Relaxed structures from a DFT study of Al(NMe2)3 adsorbed on bare Ir(111)

They can include metastable forms and reference structures, such as a clean host or a free molecule. Learned potentials proposed many of the starting structures, and made any amorphous part.

A slab (AlC6H18Ir64N3), relaxed in r2SCAN+rVV10 with the first 32 atoms held:
92
Lattice="10.8437 0 0 -5.4218 9.3909 0 0 0 31" pbc="T T F"
Ir 0 1.565 5
Ir 2.711 1.565 5
Ir 5.422 1.565 5
Ir 8.133 1.565 5
Ir -1.355 3.913 5
Ir 1.355 3.913 5
Ir 4.066 3.913 5
Ir 6.777 3.913 5
Ir -2.711 6.261 5
Ir 0 6.261 5
Ir 2.711 6.261 5
Ir 5.422 6.261 5
Ir -4.066 8.608 5
Ir -1.355 8.608 5
Ir 1.355 8.608 5
Ir 4.066 8.608 5
Ir 1.355 0.783 7.213
Ir 4.066 0.783 7.213
Ir 6.777 0.783 7.213
Ir 9.488 0.783 7.213
Ir 0 3.13 7.213
Ir 2.711 3.13 7.213
Ir 5.422 3.13 7.213
Ir 8.133 3.13 7.213
Ir -1.355 5.478 7.213
Ir 1.355 5.478 7.213
Ir 4.066 5.478 7.213
Ir 6.777 5.478 7.213
Ir -2.711 7.826 7.213
Ir 0 7.826 7.213
Ir 2.711 7.826 7.213
Ir 5.422 7.826 7.213
Ir 1.362 2.346 9.39
Ir 4.071 2.34 9.383
Ir 6.784 2.344 9.379
Ir -1.346 2.356 9.383
Ir -2.702 4.709 9.406
Ir -0.002 4.7 9.38
Ir 2.713 4.694 9.385
Ir 5.431 4.696 9.383
Ir -4.038 7.034 9.419
Ir 1.35 7.043 9.38
Ir 4.071 7.038 9.389
Ir -5.409 9.384 9.388
Ir -2.689 9.371 9.419
Ir -0.007 9.377 9.406
Ir 2.709 9.379 9.383
Ir -1.355 7.043 9.466
Ir 5.432 1.59 11.544
Ir -1.333 3.883 11.548
Ir 6.761 3.892 11.545
Ir 1.392 8.604 11.548
Ir -0.002 1.562 11.56
Ir 2.707 1.595 11.553
Ir 8.14 1.561 11.55
Ir 1.359 3.918 11.561
Ir 4.067 3.913 11.556
Ir 0.033 6.242 11.619
Ir 5.394 6.25 11.553
Ir 2.708 6.255 11.561
Ir -4.092 8.623 11.557
Ir 4.069 8.612 11.56
Ir -2.756 6.222 11.71
Ir -1.345 8.667 11.709
Al -1.015 6.846 13.807
N -2.777 6.057 13.873
N -1.215 8.768 13.87
H -1.751 4.194 14.037
H 0.912 8.808 14.035
H 5.547 1.013 14.097
H 7.318 4.078 14.095
H -4.205 7.611 14.106
H -3.276 9.225 14.104
H 3.235 1.2 14.308
H 1.567 5.428 14.304
H 6 5.985 14.302
C -2.66 4.685 14.4
C 0.031 9.349 14.399
C 3.113 0.125 14.502
C 6.869 6.627 14.502
C 1.197 5.637 15.311
N -0.076 6.309 15.255
H -2.617 4.722 15.495
H 0.021 9.29 15.494
H -3.834 6.689 15.589
H -2.293 9.356 15.588
H 1.129 4.677 15.85
H 1.958 6.243 15.83
H -1.563 7.105 16.512
C -0.595 6.595 16.57
H -0.743 5.679 17.167
H 0.081 7.244 17.153

A slab (AlC6H18Ir64N3), relaxed in r2SCAN+rVV10 with the first 32 atoms held:
92
Lattice="10.8437 0 0 -5.4218 9.3909 0 0 0 31" pbc="T T F"
Ir 0 1.565 5
Ir 2.711 1.565 5
Ir 5.422 1.565 5
Ir 8.133 1.565 5
Ir -1.355 3.913 5
Ir 1.355 3.913 5
Ir 4.066 3.913 5
Ir 6.777 3.913 5
Ir -2.711 6.261 5
Ir 0 6.261 5
Ir 2.711 6.261 5
Ir 5.422 6.261 5
Ir -4.066 8.608 5
Ir -1.355 8.608 5
Ir 1.355 8.608 5
Ir 4.066 8.608 5
Ir 1.355 0.783 7.213
Ir 4.066 0.783 7.213
Ir 6.777 0.783 7.213
Ir 9.488 0.783 7.213
Ir 0 3.13 7.213
Ir 2.711 3.13 7.213
Ir 5.422 3.13 7.213
Ir 8.133 3.13 7.213
Ir -1.355 5.478 7.213
Ir 1.355 5.478 7.213
Ir 4.066 5.478 7.213
Ir 6.777 5.478 7.213
Ir -2.711 7.826 7.213
Ir 0 7.826 7.213
Ir 2.711 7.826 7.213
Ir 5.422 7.826 7.213
Ir 1.362 2.346 9.39
Ir 4.071 2.34 9.383
Ir 6.784 2.344 9.378
Ir -1.346 2.356 9.383
Ir -2.702 4.709 9.406
Ir -0.002 4.7 9.381
Ir 2.713 4.694 9.385
Ir 5.431 4.696 9.383
Ir -4.038 7.035 9.418
Ir 1.35 7.043 9.38
Ir 4.071 7.038 9.389
Ir -5.409 9.384 9.388
Ir -2.689 9.371 9.419
Ir -0.007 9.377 9.406
Ir 2.709 9.379 9.383
Ir -1.355 7.043 9.466
Ir 5.432 1.59 11.544
Ir -1.333 3.883 11.548
Ir 6.76 3.892 11.544
Ir 1.393 8.604 11.548
Ir -0.002 1.562 11.56
Ir 2.707 1.595 11.553
Ir 8.14 1.561 11.55
Ir 1.359 3.918 11.561
Ir 4.067 3.913 11.556
Ir 0.033 6.242 11.619
Ir 5.394 6.25 11.553
Ir 2.708 6.255 11.561
Ir -4.092 8.623 11.557
Ir 4.068 8.612 11.56
Ir -2.757 6.222 11.709
Ir -1.344 8.667 11.71
Al -1.016 6.847 13.807
N -2.781 6.06 13.869
N -1.212 8.769 13.873
H -1.754 4.197 14.035
H 0.915 8.809 14.036
H 5.551 1.014 14.092
H 7.315 4.083 14.098
H -4.207 7.617 14.101
H -3.272 9.229 14.107
H 3.24 1.205 14.294
H 1.47 5.266 14.316
H 5.998 5.992 14.307
C -2.662 4.69 14.399
C 0.036 9.352 14.399
C 3.118 0.133 14.5
C 6.868 6.634 14.501
C 1.116 5.509 15.321
N -0.084 6.303 15.258
H -2.615 4.73 15.494
H 0.026 9.298 15.494
H -3.828 6.701 15.587
H -2.285 9.376 15.588
H 1.929 6.037 15.845
H 0.95 4.56 15.858
H -1.492 7.244 16.505
C -0.577 6.644 16.569
H -0.816 5.75 17.17
H 0.156 7.227 17.151

A slab (AlC6H18Ir64N3), relaxed in rev-vdW-DF2 with the first 32 atoms held:
92
Lattice="10.9141 0 0 -5.4571 9.4519 0 0 0 31.2015" pbc="T T F"
Ir 0 1.575 5.032
Ir 2.729 1.575 5.032
Ir 5.457 1.575 5.032
Ir 8.186 1.575 5.032
Ir -1.364 3.938 5.032
Ir 1.364 3.938 5.032
Ir 4.092 3.938 5.032
Ir 6.821 3.938 5.032
Ir -2.729 6.302 5.032
Ir 0 6.302 5.032
Ir 2.729 6.302 5.032
Ir 5.457 6.302 5.032
Ir -4.092 8.664 5.032
Ir -1.364 8.664 5.032
Ir 1.364 8.664 5.032
Ir 4.092 8.664 5.032
Ir 1.364 0.788 7.26
Ir 4.092 0.788 7.26
Ir 6.821 0.788 7.26
Ir 9.55 0.788 7.26
Ir 0 3.15 7.26
Ir 2.729 3.15 7.26
Ir 5.457 3.15 7.26
Ir 8.186 3.15 7.26
Ir -1.364 5.514 7.26
Ir 1.364 5.514 7.26
Ir 4.092 5.514 7.26
Ir 6.821 5.514 7.26
Ir -2.729 7.877 7.26
Ir 0 7.877 7.26
Ir 2.729 7.877 7.26
Ir 5.457 7.877 7.26
Ir -1.356 2.37 9.444
Ir 1.369 2.362 9.45
Ir 4.096 2.357 9.443
Ir 6.827 2.359 9.439
Ir -0.003 4.732 9.443
Ir 2.729 4.726 9.446
Ir 5.464 4.726 9.443
Ir 1.358 7.089 9.443
Ir 4.096 7.085 9.449
Ir -5.445 9.445 9.449
Ir 2.727 9.441 9.444
Ir -2.721 4.74 9.468
Ir -4.066 7.08 9.481
Ir -1.366 7.09 9.528
Ir -2.707 9.433 9.48
Ir -0.009 9.438 9.468
Ir -0.003 1.572 11.635
Ir 2.722 1.607 11.628
Ir 5.466 1.602 11.618
Ir 8.192 1.572 11.626
Ir -1.342 3.909 11.623
Ir 1.366 3.944 11.636
Ir 4.091 3.939 11.632
Ir 6.803 3.917 11.618
Ir 2.725 6.297 11.637
Ir 5.427 6.291 11.628
Ir -4.119 8.679 11.633
Ir 1.4 8.66 11.623
Ir 4.094 8.668 11.635
Ir 0.031 6.284 11.697
Ir -2.777 6.26 11.784
Ir -1.355 8.726 11.783
Al -1.017 6.89 13.899
N -2.788 6.087 13.966
N -1.22 8.823 13.963
H -1.749 4.217 14.116
H 0.917 8.873 14.119
H 5.574 1.023 14.187
H 7.379 4.097 14.185
H -4.224 7.648 14.204
H -3.294 9.262 14.199
H 3.247 1.195 14.407
H 1.568 5.476 14.41
H 6.051 6.009 14.405
C -2.663 4.71 14.49
C 0.029 9.412 14.492
C 3.134 0.111 14.601
C 6.926 6.658 14.603
C 1.193 5.681 15.424
N -0.081 6.358 15.371
H -2.615 4.742 15.594
H 0.023 9.354 15.596
H -3.84 6.72 15.698
H -2.304 9.4 15.695
H 1.121 4.711 15.962
H 1.96 6.287 15.954
H -1.578 7.163 16.628
C -0.607 6.642 16.686
H -0.765 5.717 17.283
H 0.077 7.287 17.28

A slab (AlC6H18Ir64N3), relaxed in vdW-DF2 with the first 32 atoms held:
92
Lattice="11.2731 0 0 -5.6365 9.7628 0 0 0 32.2276" pbc="T T F"
Ir 0 1.627 5.198
Ir 2.818 1.627 5.198
Ir 5.637 1.627 5.198
Ir 8.455 1.627 5.198
Ir -1.409 4.068 5.198
Ir 1.409 4.068 5.198
Ir 4.227 4.068 5.198
Ir 7.045 4.068 5.198
Ir -2.818 6.509 5.198
Ir 0 6.509 5.198
Ir 2.818 6.509 5.198
Ir 5.637 6.509 5.198
Ir -4.227 8.949 5.198
Ir -1.409 8.949 5.198
Ir 1.409 8.949 5.198
Ir 4.227 8.949 5.198
Ir 1.409 0.814 7.499
Ir 4.227 0.814 7.499
Ir 7.045 0.814 7.499
Ir 9.864 0.814 7.499
Ir 0 3.254 7.499
Ir 2.818 3.254 7.499
Ir 5.637 3.254 7.499
Ir 8.455 3.254 7.499
Ir -1.409 5.695 7.499
Ir 1.409 5.695 7.499
Ir 4.227 5.695 7.499
Ir 7.045 5.695 7.499
Ir -2.818 8.136 7.499
Ir 0 8.136 7.499
Ir 2.818 8.136 7.499
Ir 5.637 8.136 7.499
Ir 4.226 2.434 9.745
Ir 7.05 2.438 9.742
Ir -1.403 2.451 9.746
Ir -0.007 4.896 9.748
Ir 2.814 4.884 9.75
Ir 5.641 4.886 9.745
Ir 1.393 7.321 9.748
Ir 2.812 9.752 9.746
Ir 1.412 2.442 9.755
Ir -2.81 4.902 9.777
Ir -4.195 7.312 9.797
Ir 4.228 7.319 9.755
Ir -2.794 9.739 9.797
Ir -0.013 9.745 9.777
Ir -5.624 9.755 9.753
Ir -1.412 7.324 9.857
Ir -0.005 1.624 12.014
Ir 8.459 1.625 12.003
Ir 2.807 1.668 12.005
Ir 5.645 1.662 11.992
Ir -1.384 4.032 11.994
Ir 7.02 4.043 11.992
Ir 1.406 4.082 12.018
Ir 4.223 4.071 12.011
Ir 2.805 6.505 12.018
Ir 5.596 6.498 12.005
Ir 1.453 8.945 11.994
Ir -4.26 8.968 12.012
Ir 4.228 8.955 12.014
Ir 0.016 6.499 12.128
Ir -2.878 6.454 12.202
Ir -1.391 9.028 12.202
Al -1.039 7.108 14.395
N -2.824 6.296 14.473
N -1.227 9.061 14.471
H -1.834 4.39 14.636
H 0.919 9.151 14.635
H 5.74 0.961 14.746
H 7.668 4.314 14.746
H -4.256 7.872 14.721
H -3.307 9.519 14.721
H 1.56 5.652 14.908
H 3.415 1.113 14.997
C -2.72 4.899 15.02
H 6.379 6.256 14.993
C 0.037 9.665 15.018
C 3.29 0.034 15.138
C 7.252 6.901 15.138
C 1.195 5.857 15.915
N -0.086 6.562 15.868
H -2.647 4.946 16.112
H 0.032 9.578 16.111
H -3.836 6.999 16.216
H -2.34 9.585 16.216
H 1.108 4.896 16.448
H 1.963 6.45 16.44
C -0.594 6.85 17.211
H -1.551 7.38 17.169
H -0.753 5.928 17.796
H 0.105 7.477 17.789
